Relaxed surfaces of LaCa2Hf6N9 (P-31m)

Miller indices refer to the conventional cell with roughly a = 5.7 Å, c = 8.3 Å. A slab's termination, or an adsorbate's site, needn't be the most stable one. Unless it was free, the lattice is the bulk crystal's, which may come from another functional.

A (0001) slab with La2 beyond the crystal's formula (8 Ca, 24 Hf, 6 La and 36 N atoms), relaxed in r2SCAN:
74
Lattice="5.6581 0 0 0 9.8001 0 0 0 32.2603" pbc="T T F"
La 0.061 0.498 7.889
La 2.89 4.402 7.889
Ca 5.65 6.486 7.917
Ca 2.821 8.214 7.917
N 1.878 6.488 9.411
N 4.707 8.212 9.411
N 4.664 4.903 9.486
N 1.834 9.797 9.486
N 4.765 1.611 9.593
N 1.936 3.289 9.593
Hf 0.912 4.902 10.635
Hf 3.734 6.541 10.622
Hf 0.905 8.159 10.622
Hf 3.741 9.799 10.635
Hf 1.018 1.681 10.691
Hf 3.847 3.219 10.691
N 2.845 1.626 11.997
N 0.016 3.274 11.997
N 2.829 4.912 11.981
N 5.644 6.537 11.969
N 2.815 8.163 11.969
N 0 9.788 11.981
Hf 4.699 1.644 13.309
Hf 1.87 3.256 13.309
Hf 4.733 4.908 13.297
Hf 1.877 6.553 13.29
Hf 4.707 8.147 13.29
Hf 1.904 9.792 13.297
N 0.968 1.651 14.473
N 3.797 3.249 14.473
N 0.92 4.907 14.468
N 3.774 6.556 14.463
N 0.945 8.145 14.463
N 3.749 9.793 14.468
La 0 0 16.13
Ca 2.831 1.633 16.138
Ca 0.002 3.267 16.138
La 2.829 4.9 16.13
Ca 5.656 6.533 16.123
Ca 2.827 8.167 16.123
N 1.909 0.007 17.792
N 4.713 1.655 17.797
N 1.884 3.245 17.797
N 4.738 4.893 17.792
N 1.861 6.551 17.787
N 4.69 8.149 17.787
Hf 3.754 0.008 18.963
Hf 0.952 1.653 18.971
Hf 3.781 3.247 18.971
Hf 0.925 4.892 18.963
Hf 3.788 6.544 18.951
Hf 0.959 8.156 18.951
N 0 0.012 20.279
N 2.843 1.637 20.292
N 0.014 3.263 20.292
N 2.829 4.888 20.279
N 5.642 6.526 20.263
N 2.813 8.174 20.263
Hf 1.917 0.002 21.625
Hf 4.753 1.641 21.638
Hf 1.924 3.259 21.638
Hf 4.747 4.898 21.625
Hf 1.811 6.581 21.57
Hf 4.64 8.119 21.57
N 3.722 6.511 22.667
N 0.893 8.189 22.667
N 3.824 0.003 22.775
N 0.951 1.588 22.85
N 3.78 3.312 22.85
N 0.995 4.897 22.775
Ca 2.837 1.586 24.343
Ca 0.008 3.314 24.343
La 2.768 5.398 24.371
La 5.597 9.302 24.371

A (0001) slab with Ca2 beyond the crystal's formula (10 Ca, 24 Hf, 4 La and 36 N atoms), relaxed in r2SCAN:
74
Lattice="5.6581 0 0 0 9.8001 0 0 0 32.2603" pbc="T T F"
La 2.817 4.817 7.815
Ca 0.034 2.806 7.924
Ca 5.639 6.639 7.917
Ca 2.877 8.599 7.921
N 4.685 4.876 9.418
N 1.877 6.558 9.405
N 1.856 3.289 9.483
N 4.688 8.155 9.524
N 4.767 1.659 9.643
N 1.942 9.772 9.638
Hf 3.855 0.035 10.604
Hf 1.023 1.599 10.612
Hf 3.775 3.26 10.627
Hf 0.88 4.899 10.63
Hf 3.738 6.541 10.623
Hf 0.949 8.164 10.617
N 2.838 1.636 11.988
N 0.007 3.272 11.991
N 2.82 4.904 11.97
N 5.652 6.534 11.977
N 2.83 8.158 11.99
N 0.012 9.797 11.981
Hf 4.711 1.666 13.304
Hf 1.872 3.268 13.302
Hf 4.732 4.91 13.3
Hf 1.876 6.538 13.302
Hf 4.705 8.135 13.29
Hf 1.911 9.789 13.307
N 3.761 0.001 14.463
N 0.967 1.649 14.459
N 3.782 3.243 14.459
N 0.909 4.898 14.463
N 3.774 6.557 14.464
N 0.959 8.152 14.463
La 0 0 16.13
Ca 2.829 1.639 16.132
Ca 5.657 3.273 16.133
La 2.829 4.9 16.13
Ca 0.001 6.527 16.128
Ca 2.83 8.162 16.128
N 4.699 1.648 17.797
N 1.884 3.243 17.796
N 4.749 4.902 17.797
N 1.876 6.557 17.802
N 4.691 8.152 17.801
N 1.897 9.799 17.797
Hf 3.748 0.011 18.953
Hf 0.953 1.665 18.97
Hf 3.782 3.262 18.959
Hf 0.926 4.89 18.961
Hf 3.786 6.532 18.958
Hf 0.948 8.134 18.957
N 5.646 0.003 20.279
N 2.828 1.642 20.27
N 0.006 3.266 20.283
N 2.838 4.896 20.29
N 5.651 6.528 20.269
N 2.82 8.165 20.273
Hf 4.709 1.636 21.644
Hf 1.92 3.259 21.637
Hf 4.778 4.901 21.63
Hf 1.883 6.54 21.633
Hf 4.635 8.201 21.648
Hf 1.804 9.765 21.657
N 3.716 0.028 22.622
N 0.891 8.141 22.618
N 0.97 1.645 22.737
N 0.973 4.924 22.842
N 3.802 6.511 22.777
N 3.781 3.242 22.856
Ca 2.781 1.201 24.339
Ca 0.019 3.161 24.343
Ca 5.624 6.994 24.337
La 2.841 4.984 24.445

A (0001) slab with Ca4 beyond the crystal's formula (12 Ca, 24 Hf, 4 La and 36 N atoms), relaxed in r2SCAN:
76
Lattice="5.6581 0 0 0 9.8001 0 0 0 32.2603" pbc="T T F"
La 2.841 4.9 7.718
Ca 5.654 3.114 7.929
Ca 5.654 6.686 7.929
Ca 2.86 1.533 8.006
Ca 2.86 8.268 8.006
N 1.872 3.226 9.447
N 4.712 4.9 9.429
N 1.872 6.574 9.447
N 1.954 0 9.551
N 4.694 1.653 9.553
N 4.694 8.147 9.553
Hf 0.946 1.62 10.632
Hf 3.766 3.284 10.627
Hf 0.92 4.9 10.596
Hf 3.766 6.516 10.627
Hf 0.946 8.18 10.632
Hf 3.836 0 10.654
N 0.016 0 11.982
N 2.829 1.637 11.986
N 0 3.268 11.976
N 2.814 4.9 11.966
N 0 6.532 11.976
N 2.829 8.163 11.986
Hf 1.898 0 13.314
Hf 4.698 1.656 13.308
Hf 1.873 3.255 13.3
Hf 4.738 4.9 13.292
Hf 1.873 6.545 13.3
Hf 4.698 8.144 13.308
N 3.757 0 14.461
N 0.959 1.657 14.458
N 3.78 3.252 14.457
N 0.915 4.9 14.456
N 3.78 6.548 14.457
N 0.959 8.143 14.458
La 0 0 16.13
Ca 2.829 1.633 16.13
Ca 0 3.265 16.13
La 2.829 4.9 16.13
Ca 0 6.535 16.13
Ca 2.829 8.167 16.13
N 1.901 0 17.799
N 4.699 1.657 17.803
N 1.878 3.252 17.804
N 4.744 4.9 17.804
N 1.878 6.548 17.804
N 4.699 8.143 17.803
Hf 3.76 0 18.947
Hf 0.96 1.656 18.953
Hf 3.785 3.255 18.961
Hf 0.92 4.9 18.968
Hf 3.785 6.545 18.961
Hf 0.96 8.144 18.953
N 5.642 0 20.278
N 2.829 1.637 20.274
N 0 3.268 20.284
N 2.844 4.9 20.294
N 0 6.532 20.284
N 2.829 8.163 20.274
Hf 1.822 0 21.606
Hf 4.712 1.62 21.628
Hf 1.892 3.284 21.633
Hf 1.892 6.516 21.633
Hf 4.712 8.18 21.628
Hf 4.738 4.9 21.664
N 3.704 0 22.709
N 0.964 1.653 22.707
N 0.964 8.147 22.707
N 3.787 3.226 22.813
N 0.946 4.9 22.831
N 3.787 6.574 22.813
Ca 2.799 1.533 24.255
Ca 0.004 3.114 24.331
Ca 0.004 6.686 24.331
Ca 2.799 8.268 24.255
La 2.817 4.9 24.542

A (0001) slab with Hf6La3N9 beyond the crystal's formula (6 Ca, 24 Hf, 6 La and 36 N atoms), relaxed in r2SCAN:
72
Lattice="5.6581 0 0 0 9.8001 0 0 0 32.2603" pbc="T T F"
La 5.644 0.314 7.946
La 2.924 4.643 7.975
Ca 2.82 8.135 7.973
N 1.968 6.465 9.443
N 4.69 8.28 9.458
N 1.817 9.768 9.473
N 4.761 1.588 9.585
N 1.946 3.327 9.565
N 4.619 4.873 9.554
Hf 0.896 4.919 10.586
Hf 3.79 6.553 10.644
Hf 0.897 8.138 10.616
Hf 3.712 0.007 10.668
Hf 1 1.685 10.668
Hf 3.83 3.204 10.687
N 2.831 1.633 11.994
N 0.017 3.278 11.981
N 2.82 4.912 11.991
N 5.656 6.528 11.961
N 2.814 8.159 11.968
N 0.005 9.791 11.986
Hf 4.703 1.638 13.314
Hf 1.876 3.258 13.301
Hf 4.736 4.906 13.298
Hf 1.878 6.55 13.286
Hf 4.71 8.153 13.299
Hf 1.896 9.795 13.303
N 0.96 1.656 14.471
N 3.794 3.25 14.475
N 0.922 4.905 14.47
N 3.779 6.552 14.469
N 0.947 8.142 14.465
N 3.744 9.796 14.472
La 0 0 16.13
Ca 2.83 1.631 16.138
Ca 0.001 3.266 16.133
La 2.829 4.9 16.13
Ca 5.657 6.534 16.128
Ca 2.828 8.169 16.123
N 1.914 0.004 17.789
N 4.712 1.658 17.795
N 1.879 3.248 17.792
N 4.736 4.895 17.79
N 1.864 6.551 17.785
N 4.698 8.144 17.789
Hf 0.955 8.162 18.946
Hf 3.762 0.005 18.958
Hf 0.948 1.647 18.961
Hf 3.78 3.25 18.975
Hf 0.923 4.894 18.962
Hf 3.782 6.542 18.959
N 5.653 0.009 20.274
N 2.844 1.641 20.293
N 0.002 3.272 20.299
N 2.838 4.888 20.27
N 5.641 6.522 20.279
N 2.827 8.167 20.266
Hf 4.761 1.662 21.644
Hf 1.869 3.247 21.616
Hf 1.828 6.596 21.574
Hf 4.658 8.115 21.593
Hf 1.946 9.793 21.592
Hf 4.762 4.882 21.675
N 1.039 4.927 22.706
N 3.712 6.473 22.695
N 0.897 8.212 22.675
N 3.841 0.032 22.787
N 0.968 1.521 22.802
N 3.69 3.335 22.817
Ca 2.838 1.665 24.288
La 2.735 5.157 24.285
La 0.014 9.486 24.314

A (0001) slab with Hf6La2N9 beyond the crystal's formula (2 Ca, 12 Hf, 3 La and 18 N atoms), relaxed in r2SCAN:
35
Lattice="5.6581 0 0 -2.829 4.9001 0 0 0 32.2603" pbc="T T F"
La 0 0 8.003
N 1.769 0 9.543
N -0.885 1.532 9.543
N 1.944 3.368 9.543
Hf 3.702 0 10.621
Hf 0.978 1.694 10.621
Hf -1.851 3.206 10.621
N 0 0 12.006
N 2.829 1.633 11.962
N 0 3.267 11.962
Hf 1.891 0 13.303
Hf -0.945 1.638 13.303
Hf 1.884 3.262 13.303
N 3.75 0 14.465
N 0.954 1.652 14.465
N -1.875 3.248 14.465
La 0 0 16.13
Ca 2.829 1.633 16.13
Ca 0 3.267 16.13
N 1.908 0 17.795
N -0.954 1.652 17.795
N 1.875 3.248 17.795
Hf 3.767 0 18.957
Hf 0.945 1.638 18.957
Hf -1.884 3.262 18.957
N 0 0 20.255
N 2.829 1.633 20.298
N 0 3.267 20.298
Hf 1.956 0 21.639
Hf -0.978 1.694 21.639
Hf 1.851 3.206 21.639
N 3.889 0 22.717
N 0.885 1.532 22.717
N -1.944 3.368 22.717
La 0 0 24.257

A (0001) slab with Ca2La2 beyond the crystal's formula (10 Ca, 24 Hf, 6 La and 36 N atoms), relaxed in r2SCAN:
76
Lattice="5.6581 0 0 0 9.8001 0 0 0 32.2603" pbc="T T F"
La 2.82 4.728 7.811
La 0.047 0.132 7.893
Ca 5.647 6.526 7.919
Ca 2.825 8.237 7.946
Ca 0.015 3.216 8.035
N 1.888 6.527 9.441
N 4.712 8.196 9.443
N 4.771 1.621 9.522
N 1.881 3.292 9.522
N 4.702 4.88 9.465
N 1.852 9.778 9.503
Hf 3.754 0.022 10.632
Hf 3.777 3.228 10.644
Hf 0.92 4.918 10.643
Hf 3.763 6.538 10.616
Hf 0.939 8.136 10.641
Hf 1.012 1.653 10.664
N 2.84 1.63 11.994
N 0.003 3.271 11.989
N 2.829 4.905 11.976
N 5.647 6.534 11.985
N 2.829 8.165 11.977
N 0.002 9.792 11.978
Hf 1.906 0 13.3
Hf 4.699 1.65 13.301
Hf 1.875 3.248 13.302
Hf 4.737 4.904 13.3
Hf 1.877 6.552 13.299
Hf 4.706 8.148 13.298
N 0.959 1.654 14.463
N 3.788 3.25 14.462
N 0.919 4.902 14.461
N 3.78 6.552 14.457
N 0.953 8.145 14.458
N 3.753 9.797 14.459
La 0 0 16.13
Ca 2.829 1.633 16.136
Ca 0 3.265 16.13
La 2.829 4.9 16.13
Ca 0 6.535 16.13
Ca 2.829 8.167 16.125
N 1.905 0.003 17.801
N 4.705 1.655 17.802
N 1.878 3.248 17.803
N 4.739 4.898 17.799
N 1.87 6.55 17.799
N 4.699 8.146 17.797
Hf 3.752 0 18.96
Hf 0.952 1.652 18.962
Hf 3.781 3.248 18.962
Hf 0.921 4.896 18.96
Hf 3.783 6.552 18.958
Hf 0.96 8.15 18.959
N 5.656 0.008 20.283
N 2.829 1.635 20.283
N 0.011 3.266 20.275
N 2.83 4.895 20.284
N 5.656 6.529 20.271
N 2.818 8.17 20.266
Hf 4.719 1.665 21.619
Hf 1.895 3.263 21.644
Hf 4.738 4.882 21.617
Hf 1.881 6.572 21.617
Hf 4.647 8.147 21.597
Hf 1.904 9.778 21.628
N 3.777 6.508 22.738
N 0.887 8.179 22.738
N 3.806 0.022 22.757
N 0.946 1.604 22.817
N 3.77 3.273 22.82
N 0.956 4.921 22.796
Ca 5.643 6.584 24.226
Ca 2.833 1.563 24.315
Ca 0.011 3.274 24.341
La 2.838 5.072 24.449
La 5.611 9.668 24.367

A (0001) slab (8 Ca, 24 Hf, 4 La and 36 N atoms), relaxed in r2SCAN:
72
Lattice="5.6581 0 0 0 9.8001 0 0 0 32.2603" pbc="T T F"
La 0.02 0.315 7.924
Ca 0.016 6.277 7.964
Ca 2.801 8.095 7.962
N 4.709 8.182 9.4
N 1.85 6.565 9.517
N 1.828 9.768 9.47
N 4.769 1.565 9.576
N 4.766 4.958 9.599
N 1.905 3.254 9.674
Hf 3.823 3.28 10.43
Hf 1.012 4.873 10.581
Hf 3.759 6.533 10.635
Hf 1.017 1.677 10.652
Hf 0.896 8.158 10.664
Hf 3.721 9.789 10.659
N 2.848 1.631 11.983
N 5.642 3.264 11.97
N 2.84 4.897 11.967
N 5.65 6.534 11.993
N 2.829 8.163 11.988
N 5.653 9.793 11.996
Hf 4.705 1.628 13.29
Hf 1.903 3.244 13.301
Hf 4.743 4.908 13.281
Hf 1.874 6.564 13.297
Hf 4.694 8.152 13.319
Hf 1.893 9.776 13.313
N 3.79 3.255 14.449
N 3.74 0.008 14.468
N 0.955 1.668 14.453
N 0.927 4.886 14.456
N 3.783 6.536 14.469
N 0.943 8.136 14.482
La 0 0 16.13
Ca 2.827 1.63 16.124
Ca 5.654 3.265 16.121
La 2.829 4.9 16.13
Ca 0.004 6.535 16.139
Ca 2.831 8.171 16.137
N 4.715 1.664 17.778
N 1.875 3.264 17.791
N 4.731 4.914 17.805
N 1.868 6.545 17.811
N 4.703 8.132 17.807
N 1.918 9.792 17.793
Hf 3.766 0.024 18.948
Hf 0.964 1.648 18.941
Hf 3.784 3.236 18.963
Hf 0.915 4.892 18.979
Hf 3.755 6.556 18.959
Hf 0.953 8.172 18.971
N 0.005 0.007 20.264
N 2.829 1.637 20.273
N 0.008 3.266 20.267
N 2.818 4.903 20.293
N 0.016 6.536 20.29
N 2.81 8.169 20.278
Hf 1.937 0.011 21.601
Hf 4.762 1.642 21.596
Hf 1.899 3.267 21.625
Hf 4.641 8.123 21.608
Hf 4.646 4.927 21.68
Hf 1.835 6.52 21.83
N 3.753 6.546 22.586
N 3.808 3.235 22.743
N 0.892 4.842 22.662
N 0.889 8.235 22.684
N 3.83 0.032 22.79
N 0.949 1.618 22.86
Ca 2.857 1.705 24.299
Ca 5.642 3.523 24.296
La 5.638 9.485 24.336
